Relaxed structures: Fm-3m Al(100) on Pm-3m ZrRh3(100)

10 cells of Al(100) on 5 of ZrRh3(100), with [021] along [012]; the film is strained by −1.4% and −1.4% in the plane and +1.7% along its normal. The learned potential PET-MAD placed the film on the substrate, for up to three pairs of terminations. DFT then relaxed up to 6 Å on each side of the interface, with the rest of the substrate held and the rest of the film rigid, and the same atoms of each slab alone.

The interface (Al60Rh45Zr15), relaxed in r2SCAN+rVV10:
120
Lattice="3.9219 7.8438 0 -7.8438 3.9219 0 0 0 35.84" pbc="T T F"
Rh -1.961 1.96 7.002
Rh -5.883 5.882 7.002
Rh -1.961 5.882 7.002
Rh 1.961 5.882 7.002
Rh -1.961 9.804 7.002
Zr -7.843 3.921 7.076
Zr -3.921 3.921 7.076
Zr 0.001 3.921 7.076
Zr -3.921 7.843 7.076
Zr 0.001 7.843 7.076
Rh -0.001 1.96 8.919
Rh -5.884 3.922 8.919
Rh -1.962 3.921 8.919
Rh 1.96 3.922 8.919
Rh -3.923 5.882 8.919
Rh -0.001 5.882 8.919
Rh -1.962 7.843 8.919
Rh 1.96 7.843 8.919
Rh -3.923 9.804 8.919
Rh -0.001 9.804 8.919
Zr -0.002 0.001 10.904
Rh -1.961 1.961 10.885
Zr -3.924 3.923 10.904
Zr -0.002 3.923 10.904
Rh -5.883 5.883 10.885
Rh -1.961 5.883 10.885
Rh 1.961 5.883 10.885
Zr -3.924 7.845 10.904
Zr -0.002 7.845 10.904
Rh -1.961 9.805 10.885
Rh -3.923 1.961 12.841
Rh 0.001 1.962 12.842
Rh -5.883 3.92 12.842
Rh -1.964 3.922 12.839
Rh 1.96 3.922 12.841
Rh -3.923 5.885 12.839
Rh -0.001 5.881 12.839
Rh -1.96 7.844 12.839
Rh 1.959 7.846 12.842
Rh -3.925 9.804 12.842
Zr -0.001 0 14.771
Rh -1.96 1.965 14.795
Zr -3.927 3.923 14.782
Zr -0.002 3.918 14.782
Rh -5.879 5.881 14.795
Rh -1.962 5.883 14.797
Rh 1.956 5.885 14.795
Zr -3.922 7.848 14.782
Zr 0.004 7.843 14.782
Rh -1.964 9.8 14.795
Rh 0.001 1.946 16.795
Rh -3.922 1.961 16.779
Rh -5.898 3.92 16.796
Rh -1.965 3.939 16.8
Rh 1.96 3.922 16.779
Rh -3.906 5.886 16.8
Rh -0.018 5.88 16.8
Rh -1.959 7.827 16.799
Rh 1.975 7.846 16.796
Rh -3.925 9.819 16.796
Al -1.965 1.974 18.292
Al -3.939 3.917 18.294
Al 0.004 3.906 18.293
Al -5.871 5.886 18.291
Al 1.947 5.879 18.291
Al 0.015 7.848 18.294
Al -3.927 7.86 18.295
Al -1.958 9.791 18.29
Al -0.001 0 18.435
Al -1.962 5.883 18.445
Al -5.883 7.834 20.533
Al 0 9.795 20.533
Al -1.161 1.553 20.816
Al -0.791 4.317 20.823
Al -3.515 4.703 20.825
Al -6.278 5.073 20.814
Al 2.359 6.671 20.818
Al -0.405 7.041 20.821
Al -3.129 7.426 20.822
Al -2.759 10.19 20.816
Al 0.412 2.74 22.773
Al -2.365 3.113 22.777
Al -5.092 3.5 22.774
Al 0.798 5.467 22.777
Al -1.96 5.872 22.848
Al -4.719 6.276 22.777
Al 1.171 8.244 22.773
Al -1.556 8.63 22.776
Al -4.332 9.003 22.774
Al -3.921 11.755 22.844
Al -1.176 1.557 24.814
Al -0.783 4.303 24.814
Al -3.529 4.695 24.814
Al -6.274 5.087 24.814
Al 2.354 6.656 24.814
Al -0.391 7.048 24.814
Al -3.136 7.44 24.814
Al -5.882 7.832 24.814
Al 0.001 9.793 24.814
Al -2.744 10.186 24.814
Al 0.391 2.733 26.852
Al -2.354 3.125 26.852
Al -5.099 3.518 26.852
Al 0.784 5.479 26.852
Al -1.962 5.871 26.852
Al -4.707 6.263 26.852
Al 1.176 8.224 26.852
Al -1.57 8.616 26.852
Al -4.315 9.008 26.852
Al -3.923 11.754 26.852
Al -1.177 1.555 28.902
Al -0.785 4.3 28.902
Al -3.53 4.692 28.902
Al -6.275 5.085 28.902
Al 2.353 6.653 28.902
Al -0.393 7.046 28.902
Al -3.138 7.438 28.902
Al -5.883 7.83 28.902
Al 0 9.791 28.902
Al -2.746 10.183 28.902

The strained slab of Fm-3m Al(100) alone (Al60), relaxed in r2SCAN+rVV10:
60
Lattice="3.9219 7.8438 0 -7.8438 3.9219 0 0 0 24" pbc="T T F"
Al 0.396 2.731 7.025
Al -2.349 3.123 7.025
Al -5.094 3.516 7.025
Al 0.788 5.476 7.025
Al -1.957 5.869 7.025
Al -4.702 6.261 7.025
Al 1.181 8.222 7.025
Al -1.565 8.614 7.025
Al -4.31 9.006 7.025
Al -3.918 11.752 7.025
Al -1.172 1.555 9.016
Al -0.78 4.3 9.016
Al -3.525 4.692 9.016
Al -6.271 5.084 9.016
Al 2.357 6.653 9.016
Al -0.388 7.045 9.016
Al -3.133 7.438 9.016
Al -5.879 7.83 9.016
Al 0.004 9.791 9.016
Al -2.741 10.183 9.016
Al 0.396 2.731 11.049
Al -2.349 3.123 11.049
Al -5.094 3.516 11.049
Al 0.789 5.477 11.049
Al -1.957 5.869 11.049
Al -4.702 6.261 11.049
Al 1.181 8.222 11.049
Al -1.565 8.614 11.049
Al -4.31 9.006 11.049
Al -3.918 11.752 11.049
Al -1.172 1.555 13.018
Al -0.78 4.3 13.018
Al -3.525 4.692 13.018
Al -6.271 5.085 13.018
Al 2.357 6.653 13.018
Al -0.388 7.045 13.018
Al -3.133 7.438 13.018
Al -5.879 7.83 13.018
Al 0.004 9.791 13.018
Al -2.741 10.183 13.018
Al 0.395 2.731 15.056
Al -2.351 3.123 15.056
Al -5.096 3.515 15.056
Al 0.787 5.476 15.056
Al -1.959 5.868 15.056
Al -4.704 6.26 15.056
Al 1.179 8.221 15.056
Al -1.566 8.614 15.056
Al -4.312 9.006 15.056
Al -3.92 11.751 15.056
Al -1.174 1.552 17.107
Al -0.781 4.298 17.107
Al -3.527 4.69 17.107
Al -6.272 5.082 17.107
Al 2.356 6.651 17.107
Al -0.389 7.043 17.107
Al -3.135 7.435 17.107
Al -5.88 7.827 17.107
Al 0.003 9.788 17.107
Al -2.742 10.181 17.107
